Relaxed structures from a DFT study of Sb on Zr's site in HfZrO4 (P21)

They can include metastable forms and reference structures, such as a clean host or a free molecule. Learned potentials proposed many of the starting structures, and made any amorphous part.

A periodic cell (Hf16O64SbZr15, charge +1), relaxed in r2SCAN:
96
Lattice="-0.0046 0 10.5321 10.0993 0 5.2652 -0.0023 10.1551 5.266" pbc="T T T"
O 2.163 0.762 1.937
Sb 1.193 2.483 2.396
O 2.79 3.188 3.316
O 0.233 1.352 3.776
O 5.243 1.265 3.861
O 0.172 6.357 3.868
O 0.195 3.821 4.079
O 2.868 0.718 4.569
O 7.918 0.735 4.571
O 2.834 5.826 4.554
Hf 3.852 2.516 5.112
Hf 6.224 -0.001 5.433
Hf 1.165 5.086 5.436
O 2.205 3.292 5.981
O 7.263 3.297 5.966
O 2.219 8.396 5.979
O 4.857 1.276 6.465
O 9.961 1.313 6.468
O 4.849 6.35 6.459
O 4.864 3.807 6.676
O 2.171 0.721 7.189
O 7.215 0.725 7.178
O 2.154 5.804 7.189
O 7.195 5.781 7.183
Zr 1.175 2.549 7.731
Zr 6.232 2.563 7.736
Zr 1.18 7.636 7.732
Zr 6.237 7.614 7.733
Zr 8.899 0.003 8.049
Zr 3.876 0.004 8.062
Zr 3.856 5.086 8.063
Zr 8.906 5.094 8.083
Zr 3.893 10.151 8.067
O 2.861 3.26 8.648
O 7.933 3.258 8.616
O 2.89 8.328 8.613
O 7.944 8.326 8.607
O 0.175 1.268 9.107
O 5.241 1.276 9.133
O 5.221 6.348 9.13
O 0.185 6.364 9.136
O 5.236 3.81 9.331
O 0.189 8.927 9.331
O 5.246 8.888 9.33
O 0.16 3.819 9.361
O 2.858 0.734 9.834
O 7.942 0.741 9.823
O 2.844 5.807 9.846
O 7.89 5.824 9.833
Hf 3.889 2.528 10.356
Hf 8.923 2.565 10.363
Hf 3.876 7.616 10.361
Hf 8.921 7.625 10.364
Hf 6.243 0.002 10.7
Hf 1.164 5.086 10.703
Hf 6.212 5.08 10.7
Hf 1.2 10.141 10.71
O 7.237 3.282 11.23
O 2.201 8.354 11.237
O 7.25 8.364 11.238
O 2.161 3.222 11.272
O 4.858 1.268 11.732
O 9.924 1.27 11.689
O 4.838 6.348 11.741
O 9.897 6.364 11.737
O 4.839 3.808 11.93
O 9.906 3.814 11.948
O 4.87 8.888 11.933
O 9.92 8.911 11.921
O 7.216 0.726 12.447
O 2.143 5.781 12.451
O 7.194 5.784 12.452
Zr 6.215 2.553 12.992
Zr 1.184 7.615 13.008
Zr 6.23 7.621 13.002
Zr 3.849 5.099 13.32
Zr 8.905 5.101 13.336
O 7.91 3.26 13.881
O 2.887 8.328 13.877
O 7.946 8.331 13.87
O 5.218 6.345 14.39
O 5.159 3.805 14.594
O 0.195 8.89 14.594
O 5.248 8.89 14.6
O 7.88 5.834 15.092
Hf 8.893 2.531 15.602
Hf 3.876 7.621 15.629
Hf 8.928 7.625 15.628
Hf 1.175 10.144 15.928
Hf 6.204 5.077 15.961
O 7.263 8.372 16.503
O 9.882 6.325 16.992
O 4.881 8.889 17.201
O 9.927 8.876 17.204
O 9.98 3.776 17.288
Zr 8.913 10.153 18.571

A periodic cell (Hf16O64SbZr15, charge -1), relaxed in r2SCAN:
96
Lattice="-0.0046 0 10.5321 10.0993 0 5.2652 -0.0023 10.1551 5.266" pbc="T T T"
O 2.182 0.632 1.91
Sb 1.322 2.491 2.458
Zr 3.902 0.004 2.834
O 3.079 3.217 3.328
O 5.256 1.277 3.892
O 0.192 6.382 3.871
O 0.134 1.217 3.975
O 0.047 3.918 4.202
O 2.848 0.748 4.565
O 7.895 0.727 4.569
O 2.856 5.804 4.576
Hf 3.901 2.556 5.116
Hf 1.153 0.023 5.448
Hf 6.233 0.008 5.455
Hf 1.156 5.095 5.452
O 2.187 3.272 5.938
O 7.198 3.232 5.955
O 2.181 8.324 5.958
O 9.864 1.232 6.441
O 4.845 1.266 6.484
O 4.853 6.352 6.474
O 4.856 3.819 6.672
O 2.149 0.702 7.193
O 7.193 0.691 7.209
O 2.147 5.784 7.211
O 7.205 5.773 7.21
Zr 6.234 2.547 7.737
Zr 1.186 2.56 7.749
Zr 1.182 7.631 7.747
Zr 6.244 7.614 7.747
Zr 3.857 0.012 8.073
Zr 8.924 0.024 8.082
Zr 3.859 5.093 8.074
Zr 8.941 5.066 8.075
O 2.926 3.237 8.584
O 7.933 3.228 8.603
O 2.902 8.321 8.612
O 7.943 8.335 8.609
O 0.184 1.284 9.145
O 5.219 1.276 9.141
O 0.173 6.348 9.142
O 5.221 6.356 9.136
O 0.228 3.815 9.303
O 5.258 3.824 9.332
O 0.207 8.871 9.334
O 5.248 8.891 9.348
O 2.838 0.745 9.834
O 7.853 0.741 9.838
O 2.841 5.825 9.837
O 7.874 5.861 9.833
Hf 8.921 2.543 10.385
Hf 3.893 2.55 10.355
Hf 3.865 7.616 10.371
Hf 8.921 7.623 10.363
Hf 6.209 0.004 10.717
Hf 1.139 5.087 10.711
Hf 6.224 5.095 10.709
O 2.216 3.304 11.175
O 2.194 8.357 11.236
O 7.246 8.356 11.241
O 7.252 3.302 11.25
O 4.855 6.362 11.738
O 9.887 6.354 11.744
O 4.842 1.285 11.752
O 9.885 1.295 11.784
O 4.881 3.828 11.925
O 4.86 8.889 11.948
O 9.916 8.879 11.945
O 9.929 3.815 11.986
O 7.189 0.718 12.464
O 2.148 5.775 12.47
O 7.199 5.792 12.473
Zr 6.226 2.568 13.015
Zr 1.171 7.643 12.999
Zr 6.232 7.636 13.011
Zr 8.905 0.038 13.346
Zr 3.873 5.095 13.335
Zr 8.918 5.086 13.336
O 7.953 3.244 13.881
O 2.891 8.321 13.882
O 7.942 8.329 13.883
O 5.231 6.364 14.405
O 5.303 3.834 14.606
O 0.184 8.905 14.594
O 5.235 8.897 14.611
O 7.901 5.821 15.116
Hf 8.934 2.567 15.644
Hf 3.868 7.612 15.636
Hf 8.923 7.629 15.635
Hf 6.231 5.08 15.985
Hf 1.151 10.149 15.961
O 7.239 8.353 16.505
O 9.751 3.922 17.05
O 9.92 6.412 17.016
O 4.859 8.883 17.218
O 9.905 8.922 17.2

A periodic cell (Hf16O64SbZr15, atomic moments summing to 0.9 μB), relaxed in r2SCAN:
96
Lattice="-0.0046 0 10.5321 10.0993 0 5.2652 -0.0023 10.1551 5.266" pbc="T T T"
O 2.17 0.69 1.928
Sb 1.256 2.471 2.417
Zr 3.904 0.001 2.827
O 2.947 3.198 3.326
O 0.193 1.282 3.886
O 5.255 1.273 3.884
O 0.183 6.375 3.874
O 0.108 3.882 4.152
O 2.864 0.729 4.576
O 7.915 0.733 4.582
O 2.847 5.813 4.571
Hf 3.876 2.539 5.119
Hf 1.176 0.013 5.448
Hf 1.158 5.094 5.449
Hf 6.233 0.007 5.45
O 2.192 3.281 5.963
O 7.22 3.26 5.959
O 2.198 8.357 5.969
O 4.852 1.272 6.481
O 9.922 1.276 6.465
O 4.851 6.352 6.471
O 4.855 3.813 6.677
O 2.158 0.711 7.198
O 7.206 0.707 7.202
O 2.148 5.793 7.208
O 7.2 5.773 7.201
Zr 1.179 2.559 7.743
Zr 6.232 2.557 7.739
Zr 1.181 7.636 7.743
Zr 6.242 7.612 7.744
Zr 3.868 0.009 8.071
Zr 8.913 0.015 8.074
Zr 3.857 5.092 8.073
Zr 8.93 5.078 8.082
O 2.896 3.247 8.62
O 7.932 3.24 8.613
O 2.897 8.323 8.615
O 7.942 8.336 8.612
O 0.182 1.281 9.135
O 5.233 1.278 9.145
O 0.179 6.36 9.144
O 5.219 6.354 9.138
O 0.197 3.822 9.327
O 5.249 3.819 9.335
O 0.198 8.9 9.337
O 5.248 8.892 9.345
O 2.852 0.737 9.84
O 7.905 0.735 9.842
O 2.843 5.812 9.849
O 7.879 5.848 9.835
Hf 3.896 2.539 10.358
Hf 8.923 2.558 10.379
Hf 3.868 7.618 10.371
Hf 8.919 7.626 10.366
Hf 6.227 0.003 10.715
Hf 1.145 5.092 10.711
Hf 6.217 5.091 10.708
O 2.181 3.253 11.223
O 7.244 3.296 11.244
O 2.196 8.357 11.239
O 7.247 8.361 11.244
O 4.85 1.278 11.749
O 9.903 1.286 11.744
O 4.844 6.356 11.745
O 9.89 6.363 11.745
O 4.857 3.819 11.93
O 4.865 8.89 11.945
O 9.917 8.898 11.936
O 9.915 3.818 11.973
O 7.202 0.724 12.463
O 2.142 5.774 12.466
O 7.194 5.79 12.467
Zr 6.222 2.565 13.009
Zr 1.175 7.633 13.005
Zr 6.229 7.631 13.012
Zr 8.911 0.024 13.333
Zr 3.859 5.097 13.334
Zr 8.911 5.098 13.338
O 7.933 3.256 13.886
O 2.891 8.322 13.881
O 7.944 8.329 13.881
O 5.226 6.356 14.402
O 5.228 3.82 14.602
O 0.19 8.9 14.594
O 5.242 8.895 14.611
O 7.894 5.824 15.112
Hf 8.919 2.561 15.631
Hf 3.874 7.616 15.636
Hf 8.925 7.63 15.636
Hf 1.166 10.142 15.945
Hf 6.217 5.078 15.976
O 7.249 8.361 16.508
O 9.902 6.378 17.01
O 9.851 3.848 17.149
O 4.871 8.887 17.216
O 9.915 8.905 17.205

A periodic cell (Hf32O128SbZr31, charge +1), relaxed in r2SCAN:
192
Lattice="10.1016 -10.1551 -0.0009 -10.1016 -10.1551 0.0009 -10.097 0 -10.5312" pbc="T T T"
Hf -13.981 -15.219 -10.36
Hf -8.931 -15.219 -10.359
Hf -19.018 -10.17 -10.406
Hf -13.967 -10.156 -10.362
Hf -8.926 -10.152 -10.361
Hf -3.882 -10.153 -10.364
Hf -13.979 -5.075 -10.361
Hf -8.93 -5.07 -10.359
O -7.932 -17.089 -9.797
O -12.947 -11.951 -9.831
O -7.901 -11.954 -9.831
O -2.845 -11.945 -9.826
O -12.958 -6.875 -9.831
O -7.896 -6.864 -9.826
O -2.821 -6.849 -9.821
O -7.882 -1.764 -9.822
O -10.235 -18.995 -9.331
O -10.312 -13.983 -9.335
O -5.252 -13.959 -9.326
O -15.343 -8.886 -9.332
O -10.294 -8.879 -9.337
O -5.239 -8.876 -9.332
O -10.297 -3.788 -9.329
O -5.247 -3.799 -9.332
O -5.254 -16.502 -9.132
O -15.323 -11.422 -9.125
O -10.283 -11.427 -9.127
O -5.228 -11.417 -9.128
O -0.175 -11.395 -9.141
O -10.287 -6.337 -9.123
O -5.225 -6.338 -9.127
O -10.205 -16.529 -9.03
O -7.935 -19.551 -8.599
O -12.998 -14.521 -8.605
O -7.947 -14.521 -8.616
O -2.897 -14.525 -8.611
O -12.992 -9.442 -8.609
O -7.942 -9.445 -8.609
O -2.881 -9.429 -8.622
O -7.945 -4.354 -8.609
Sb -8.901 -17.83 -8.14
Zr -13.96 -12.688 -8.061
Zr -8.917 -12.678 -8.061
Zr -3.867 -12.684 -8.063
Zr -13.972 -7.606 -8.067
Zr -8.919 -7.603 -8.064
Zr -3.869 -7.592 -8.059
Zr -8.919 -2.518 -8.065
Zr -11.292 -15.211 -7.705
Zr -6.244 -15.205 -7.748
Zr -16.305 -10.157 -7.725
Zr -11.282 -10.142 -7.734
Zr -6.232 -10.139 -7.732
Zr -1.2 -10.15 -7.747
Zr -11.286 -5.057 -7.728
Zr -6.239 -5.066 -7.732
O -7.317 -17.113 -7.215
O -12.254 -11.983 -7.185
O -7.204 -11.984 -7.192
O -2.152 -11.978 -7.194
O -12.279 -6.891 -7.18
O -7.211 -6.905 -7.185
O -2.169 -6.893 -7.177
O -7.21 -1.823 -7.184
O 0.232 -8.796 -6.76
O -4.873 -13.963 -6.676
O -9.922 -13.945 -6.667
O -14.968 -8.884 -6.67
O -9.922 -8.873 -6.671
O -4.852 -8.881 -6.669
O -9.921 -3.783 -6.666
O -4.873 -3.802 -6.668
O -4.936 -16.505 -6.474
O -14.953 -11.419 -6.462
O -9.9 -11.41 -6.465
O -4.848 -11.419 -6.466
O 0.193 -11.379 -6.466
O -9.914 -6.332 -6.46
O -4.859 -6.338 -6.46
O -9.918 -16.478 -6.442
O -7.256 -14.494 -5.976
O -2.212 -14.477 -5.967
O -12.302 -9.41 -5.966
O -7.246 -9.409 -5.967
O -2.156 -9.411 -5.972
O 2.867 -9.435 -5.963
O -7.257 -4.33 -5.964
O -2.205 -4.326 -5.959
Hf -6.248 -17.793 -5.42
Hf -11.271 -12.681 -5.431
Hf -6.223 -12.69 -5.439
Hf -1.168 -12.681 -5.434
Hf -11.278 -7.611 -5.436
Hf -6.223 -7.612 -5.435
Hf -1.172 -7.586 -5.43
Hf -6.22 -2.538 -5.433
Hf -8.931 -15.226 -5.098
Hf -3.89 -15.237 -5.105
Hf -13.974 -10.152 -5.092
Hf 1.203 -10.165 -5.083
Hf -8.925 -10.145 -5.098
Hf -3.862 -10.147 -5.101
Hf -8.93 -5.072 -5.091
Hf -3.883 -5.07 -5.091
O -2.864 -17.031 -4.577
O 2.205 -11.953 -4.559
O -7.894 -11.946 -4.566
O -2.84 -11.941 -4.566
O -7.897 -6.871 -4.556
O -2.849 -6.864 -4.562
O 2.2 -6.872 -4.562
O -2.847 -1.789 -4.56
O -5.246 -13.958 -4.074
O -0.2 -13.955 -4.064
O -10.298 -8.877 -4.07
O -5.238 -8.88 -4.071
O -0.174 -8.879 -4.104
O 4.85 -8.879 -4.067
O -5.251 -3.802 -4.063
O -0.197 -3.799 -4.066
O -5.241 -16.496 -3.861
O -0.185 -16.495 -3.853
O -10.277 -11.417 -3.865
O -5.221 -11.418 -3.869
O -0.173 -11.419 -3.858
O 4.87 -11.419 -3.861
O -5.236 -6.344 -3.855
O -0.182 -6.34 -3.851
O -2.902 -14.53 -3.353
O -2.882 -9.438 -3.353
O -2.899 -19.597 -3.34
O -7.941 -14.523 -3.343
O 2.152 -14.526 -3.336
O -7.94 -9.438 -3.343
O 2.165 -9.446 -3.337
O -2.899 -4.368 -3.338
Zr -3.881 -17.755 -2.804
Zr -8.915 -12.69 -2.804
Zr -3.864 -12.686 -2.803
Zr 1.18 -12.685 -2.791
Zr -8.922 -7.606 -2.8
Zr -3.863 -7.604 -2.799
Zr 1.182 -7.603 -2.795
Zr -3.87 -2.531 -2.796
Zr -6.237 -15.221 -2.465
Zr -1.194 -15.216 -2.469
Zr -6.228 -10.151 -2.48
Zr -11.289 -10.149 -2.483
Zr -1.181 -10.147 -2.474
Zr 3.869 -10.149 -2.459
Zr -6.238 -5.069 -2.464
Zr -1.185 -5.064 -2.465
O -2.165 -17.067 -1.933
O -7.211 -11.981 -1.921
O -2.156 -11.986 -1.925
O 2.894 -11.992 -1.919
O -7.231 -6.899 -1.887
O -2.159 -6.905 -1.92
O 2.893 -6.906 -1.92
O -2.16 -1.827 -1.923
O -4.873 -13.955 -1.405
O 0.182 -13.962 -1.398
O -9.923 -8.889 -1.414
O -4.875 -8.879 -1.405
O 0.176 -8.881 -1.414
O 5.235 -8.882 -1.402
O -4.879 -3.805 -1.399
O 0.177 -3.802 -1.403
O -4.854 -16.496 -1.194
O 0.168 -16.495 -1.166
O -9.907 -11.424 -1.209
O -4.854 -11.418 -1.201
O 0.195 -11.419 -1.198
O 5.245 -11.421 -1.197
O -4.856 -6.344 -1.201
O 0.193 -6.341 -1.194
O -2.211 -14.484 -0.708
O 2.846 -14.503 -0.686
O -7.245 -9.42 -0.701
O -2.203 -9.412 -0.706
O 2.848 -9.412 -0.697
O 7.91 -9.415 -0.693
O -2.21 -4.33 -0.698
O 2.841 -4.325 -0.699
Hf -1.204 -17.779 -0.197
Hf -6.22 -12.689 -0.172
Hf -1.177 -12.689 -0.171
Hf 3.873 -12.689 -0.166
Hf -6.205 -7.627 -0.178
Hf -1.178 -7.611 -0.17
Hf 3.872 -7.611 -0.167
Hf -1.181 -2.536 -0.173

A periodic cell (Hf32O128SbZr31, charge -1), relaxed in r2SCAN:
192
Lattice="10.1016 -10.1551 -0.0009 -10.1016 -10.1551 0.0009 -10.097 0 -10.5312" pbc="T T T"
Hf -13.963 -15.238 -10.359
Hf -8.955 -15.221 -10.367
Hf -19.038 -10.162 -10.379
Hf -13.971 -10.148 -10.355
Hf -8.922 -10.14 -10.36
Hf -3.868 -10.144 -10.362
Hf -13.971 -5.064 -10.361
Hf -8.917 -5.068 -10.359
O -7.872 -17.004 -9.898
O -2.903 -6.923 -9.867
O -2.846 -11.953 -9.837
O -12.94 -11.946 -9.83
O -7.888 -11.938 -9.835
O -12.935 -6.862 -9.825
O -7.893 -6.874 -9.835
O -7.899 -1.815 -9.841
O -0.229 -8.925 -9.379
O -10.45 -16.382 -9.307
O -10.269 -13.9 -9.327
O -5.236 -13.948 -9.336
O -15.341 -8.872 -9.324
O -10.29 -8.864 -9.326
O -5.254 -8.883 -9.336
O -10.291 -3.804 -9.331
O -5.235 -3.802 -9.336
O -5.203 -16.479 -9.146
O -15.316 -11.422 -9.119
O -10.274 -11.39 -9.13
O -5.226 -11.418 -9.127
O -0.173 -11.433 -9.125
O -10.271 -6.335 -9.123
O -5.24 -6.339 -9.129
O -7.909 -19.661 -8.633
O -12.985 -14.537 -8.609
O -7.938 -14.536 -8.609
O -2.887 -14.516 -8.606
O -2.901 -9.464 -8.605
O -12.989 -9.437 -8.607
O -7.941 -9.442 -8.607
O -7.938 -4.373 -8.605
Sb -8.769 -17.818 -8.089
Zr -13.947 -12.7 -8.061
Zr -8.917 -12.673 -8.069
Zr -3.859 -12.672 -8.064
Zr -13.963 -7.591 -8.06
Zr -8.909 -7.598 -8.063
Zr -3.863 -7.613 -8.072
Zr -8.908 -2.526 -8.062
Zr -11.257 -15.249 -7.733
Zr -6.216 -15.213 -7.735
Zr -16.293 -10.153 -7.707
Zr -11.276 -10.129 -7.732
Zr -6.231 -10.145 -7.735
Zr -1.169 -10.128 -7.725
Zr -11.278 -5.064 -7.735
Zr -6.224 -5.064 -7.735
O -7.011 -17.097 -7.216
O -12.253 -11.964 -7.193
O -7.2 -11.988 -7.19
O -2.147 -11.984 -7.19
O -12.238 -6.913 -7.194
O -7.2 -6.904 -7.19
O -2.162 -6.929 -7.207
O -7.189 -1.833 -7.192
O -9.908 -13.929 -6.673
O -4.859 -13.947 -6.667
O -14.937 -8.882 -6.652
O -9.91 -8.87 -6.668
O -4.882 -8.877 -6.673
O -9.914 -3.808 -6.672
O -4.874 -3.799 -6.673
O 0.14 -8.939 -6.565
O -4.784 -16.482 -6.456
O -14.943 -11.42 -6.458
O -9.901 -11.403 -6.469
O -4.853 -11.414 -6.462
O 0.214 -11.44 -6.468
O -9.895 -6.336 -6.47
O -4.85 -6.335 -6.466
O 0.039 -6.232 -6.319
O -7.246 -14.498 -5.966
O -2.189 -14.488 -5.965
O -12.288 -9.408 -5.959
O -7.252 -9.409 -5.967
O -2.24 -9.413 -5.974
O 2.858 -9.408 -5.973
O -7.248 -4.332 -5.966
O -2.228 -4.288 -5.98
Hf -6.195 -17.757 -5.424
Hf -11.272 -12.684 -5.447
Hf -6.222 -12.693 -5.437
Hf -1.168 -12.685 -5.441
Hf -11.266 -7.603 -5.435
Hf -6.216 -7.607 -5.437
Hf -1.176 -7.618 -5.42
Hf -6.222 -2.533 -5.433
Hf -8.939 -15.216 -5.081
Hf -3.863 -15.216 -5.091
Hf -13.964 -10.147 -5.089
Hf -8.925 -10.148 -5.096
Hf -3.884 -10.15 -5.095
Hf 1.162 -10.135 -5.094
Hf -8.926 -5.067 -5.101
Hf -3.871 -5.063 -5.102
O -2.836 -17.021 -4.557
O -7.899 -11.956 -4.57
O -2.85 -11.952 -4.567
O 2.205 -11.952 -4.568
O -7.898 -6.869 -4.576
O -2.847 -6.856 -4.56
O 2.2 -6.877 -4.594
O -2.84 -1.787 -4.56
O -5.243 -13.952 -4.065
O -0.19 -13.948 -4.069
O -10.29 -8.872 -4.07
O -5.247 -8.873 -4.064
O 4.869 -8.879 -4.061
O -5.241 -3.796 -4.068
O -0.203 -3.795 -4.063
O -0.206 -8.87 -4.022
O -5.222 -16.492 -3.86
O -0.179 -16.488 -3.883
O -10.277 -11.413 -3.863
O -5.235 -11.419 -3.856
O -0.18 -11.411 -3.865
O 4.875 -11.415 -3.862
O -5.231 -6.333 -3.868
O -0.161 -6.341 -3.796
O -2.885 -19.591 -3.347
O -7.942 -14.514 -3.328
O -2.884 -14.513 -3.339
O 2.158 -14.52 -3.348
O -7.94 -9.452 -3.346
O -2.896 -9.442 -3.339
O 2.165 -9.44 -3.349
O -2.893 -4.367 -3.339
Zr -3.858 -17.755 -2.792
Zr -8.916 -12.678 -2.799
Zr -3.863 -12.676 -2.795
Zr 1.19 -12.676 -2.805
Zr -8.91 -7.597 -2.808
Zr -3.864 -7.595 -2.805
Zr 1.191 -7.603 -2.787
Zr -3.862 -2.524 -2.797
Zr -6.228 -15.213 -2.467
Zr -1.171 -15.217 -2.474
Zr -11.285 -10.139 -2.466
Zr -6.234 -10.139 -2.463
Zr -1.181 -10.13 -2.462
Zr 3.873 -10.139 -2.47
Zr -6.235 -5.06 -2.468
Zr -1.181 -5.063 -2.46
O -7.175 -6.92 -1.954
O -2.15 -17.045 -1.925
O -7.206 -11.982 -1.921
O -2.155 -11.973 -1.925
O 2.896 -11.977 -1.928
O -2.157 -6.906 -1.915
O 2.901 -6.898 -1.927
O -2.151 -1.834 -1.924
O -4.865 -13.953 -1.405
O 0.178 -13.949 -1.406
O -9.919 -8.878 -1.416
O -4.858 -8.878 -1.402
O 0.189 -8.874 -1.389
O 5.231 -8.873 -1.407
O -4.864 -3.799 -1.404
O 0.189 -3.799 -1.4
O 0.238 -16.494 -1.264
O -4.855 -16.487 -1.206
O -9.907 -11.42 -1.204
O -4.853 -11.413 -1.194
O 0.201 -11.411 -1.201
O 5.248 -11.414 -1.199
O -4.839 -6.333 -1.208
O 0.198 -6.335 -1.178
O -2.198 -14.481 -0.702
O 2.844 -14.478 -0.713
O -7.254 -9.406 -0.707
O -2.197 -9.408 -0.693
O 2.849 -9.403 -0.706
O 7.887 -9.418 -0.722
O -2.193 -4.331 -0.693
O 2.86 -4.335 -0.696
Hf -1.161 -17.743 -0.172
Hf -6.217 -12.69 -0.166
Hf -1.169 -12.68 -0.17
Hf 3.876 -12.69 -0.176
Hf -6.2 -7.609 -0.188
Hf -1.168 -7.604 -0.163
Hf 3.885 -7.606 -0.171
Hf -1.171 -2.533 -0.165

A periodic cell (Hf32O128SbZr31, atomic moments summing to 0.9 μB), relaxed in r2SCAN:
192
Lattice="10.1016 -10.1551 -0.0009 -10.1016 -10.1551 0.0009 -10.097 0 -10.5312" pbc="T T T"
Hf -13.973 -15.232 -10.361
Hf -8.948 -15.217 -10.365
Hf -19.027 -10.17 -10.396
Hf -13.969 -10.154 -10.358
Hf -8.924 -10.147 -10.361
Hf -3.872 -10.15 -10.362
Hf -13.977 -5.071 -10.36
Hf -8.924 -5.069 -10.359
O -7.91 -17.058 -9.851
O -12.944 -11.951 -9.832
O -2.847 -11.952 -9.831
O -7.895 -11.948 -9.834
O -12.949 -6.871 -9.828
O -7.896 -6.871 -9.831
O -2.868 -6.89 -9.849
O -7.893 -1.792 -9.833
O -5.245 -13.955 -9.329
O -10.287 -13.934 -9.333
O -15.344 -8.88 -9.327
O -10.292 -8.872 -9.331
O -5.244 -8.881 -9.334
O -0.171 -8.881 -9.346
O -10.295 -3.796 -9.329
O -5.242 -3.802 -9.334
O -10.336 -16.463 -9.193
O -5.232 -16.494 -9.14
O -15.322 -11.423 -9.122
O -10.279 -11.407 -9.128
O -5.228 -11.419 -9.128
O -0.175 -11.414 -9.135
O -10.28 -6.336 -9.124
O -5.235 -6.339 -9.128
O -7.923 -19.614 -8.617
O -12.994 -14.53 -8.609
O -7.946 -14.535 -8.612
O -2.893 -14.523 -8.608
O -12.992 -9.441 -8.607
O -7.941 -9.444 -8.608
O -2.887 -9.45 -8.611
O -7.943 -4.364 -8.606
Sb -8.84 -17.842 -8.129
Zr -13.955 -12.695 -8.062
Zr -8.916 -12.675 -8.065
Zr -3.864 -12.68 -8.064
Zr -13.968 -7.6 -8.064
Zr -8.914 -7.6 -8.064
Zr -3.866 -7.604 -8.067
Zr -8.914 -2.523 -8.064
Zr -11.269 -15.232 -7.725
Zr -6.233 -15.213 -7.741
Zr -16.296 -10.156 -7.714
Zr -11.28 -10.134 -7.732
Zr -6.23 -10.143 -7.734
Zr -1.184 -10.143 -7.733
Zr -11.283 -5.061 -7.732
Zr -6.233 -5.064 -7.734
O -7.148 -17.111 -7.214
O -12.254 -11.973 -7.191
O -7.201 -11.987 -7.191
O -2.15 -11.983 -7.193
O -12.259 -6.903 -7.188
O -7.205 -6.906 -7.187
O -2.166 -6.915 -7.194
O -7.2 -1.829 -7.191
O -4.867 -13.957 -6.673
O -9.914 -13.934 -6.67
O -14.951 -8.886 -6.66
O -9.915 -8.871 -6.668
O -4.864 -8.88 -6.669
O 0.197 -8.877 -6.658
O -9.918 -3.798 -6.67
O -4.874 -3.801 -6.67
O -4.862 -16.496 -6.467
O -14.949 -11.419 -6.461
O -9.902 -11.404 -6.468
O -4.851 -11.418 -6.465
O 0.201 -11.413 -6.467
O -9.905 -6.334 -6.466
O -4.855 -6.337 -6.464
O 0.107 -6.274 -6.384
O -7.25 -14.498 -5.973
O -2.201 -14.486 -5.966
O -12.295 -9.41 -5.961
O -7.249 -9.411 -5.966
O -2.192 -9.419 -5.97
O 2.867 -9.428 -5.966
O -7.253 -4.332 -5.964
O -2.217 -4.309 -5.969
Hf -6.222 -17.777 -5.423
Hf -11.272 -12.683 -5.44
Hf -6.223 -12.693 -5.439
Hf -1.169 -12.685 -5.438
Hf -11.273 -7.607 -5.437
Hf -6.221 -7.611 -5.436
Hf -1.172 -7.599 -5.426
Hf -6.224 -2.535 -5.434
Hf -8.937 -15.222 -5.092
Hf -3.879 -15.229 -5.099
Hf -13.969 -10.15 -5.089
Hf -3.872 -10.15 -5.098
Hf -8.926 -10.146 -5.096
Hf 1.18 -10.147 -5.093
Hf -8.928 -5.071 -5.097
Hf -3.878 -5.066 -5.096
O -2.851 -17.028 -4.568
O -7.898 -11.952 -4.568
O -2.845 -11.95 -4.568
O 2.203 -11.953 -4.565
O -7.898 -6.871 -4.566
O -2.851 -6.861 -4.562
O 2.198 -6.88 -4.578
O -2.845 -1.79 -4.561
O -5.246 -13.956 -4.069
O -0.194 -13.951 -4.068
O -10.295 -8.873 -4.067
O -5.242 -8.878 -4.067
O -0.191 -8.876 -4.062
O 4.86 -8.88 -4.062
O -5.249 -3.798 -4.065
O -0.201 -3.796 -4.064
O -5.233 -16.496 -3.862
O -0.183 -16.493 -3.871
O -10.279 -11.414 -3.864
O -5.229 -11.419 -3.863
O -0.177 -11.415 -3.864
O 4.872 -11.419 -3.861
O -5.236 -6.339 -3.862
O -0.174 -6.341 -3.823
O -2.891 -19.596 -3.341
O -7.944 -14.521 -3.333
O -2.895 -14.523 -3.347
O 2.155 -14.524 -3.343
O -7.941 -9.445 -3.342
O -2.892 -9.442 -3.345
O 2.163 -9.445 -3.344
O -2.896 -4.368 -3.337
Zr -3.869 -17.755 -2.796
Zr -8.917 -12.684 -2.802
Zr -3.864 -12.682 -2.8
Zr 1.185 -12.68 -2.799
Zr -8.917 -7.601 -2.803
Zr -3.864 -7.599 -2.802
Zr 1.186 -7.604 -2.792
Zr -3.867 -2.528 -2.796
Zr -6.234 -15.218 -2.466
Zr -1.183 -15.216 -2.475
Zr -11.286 -10.142 -2.47
Zr -6.231 -10.145 -2.471
Zr -1.18 -10.138 -2.469
Zr 3.87 -10.144 -2.465
Zr -6.237 -5.066 -2.466
Zr -1.183 -5.064 -2.46
O -2.155 -17.055 -1.929
O -7.208 -11.982 -1.922
O -2.156 -11.981 -1.927
O 2.896 -11.987 -1.924
O -7.203 -6.912 -1.918
O -2.158 -6.907 -1.918
O 2.897 -6.905 -1.924
O -2.158 -1.829 -1.922
O -4.869 -13.955 -1.405
O 0.179 -13.954 -1.404
O -9.917 -8.883 -1.411
O -4.867 -8.878 -1.4
O 0.182 -8.877 -1.4
O 5.235 -8.88 -1.404
O -4.872 -3.804 -1.401
O 0.182 -3.8 -1.4
O -4.857 -16.493 -1.202
O 0.204 -16.49 -1.225
O -9.907 -11.422 -1.206
O -4.853 -11.416 -1.199
O 0.199 -11.413 -1.201
O 5.246 -11.418 -1.198
O -4.848 -6.34 -1.204
O 0.196 -6.339 -1.187
O -2.201 -14.486 -0.704
O 2.846 -14.497 -0.698
O -7.247 -9.418 -0.7
O -2.2 -9.412 -0.699
O 2.85 -9.411 -0.701
O 7.905 -9.415 -0.699
O -2.203 -4.332 -0.694
O 2.851 -4.332 -0.697
Hf -1.175 -17.751 -0.18
Hf -6.219 -12.69 -0.17
Hf -1.172 -12.683 -0.173
Hf 3.874 -12.692 -0.17
Hf -6.201 -7.619 -0.183
Hf -1.174 -7.608 -0.167
Hf 3.879 -7.61 -0.169
Hf -1.177 -2.536 -0.168
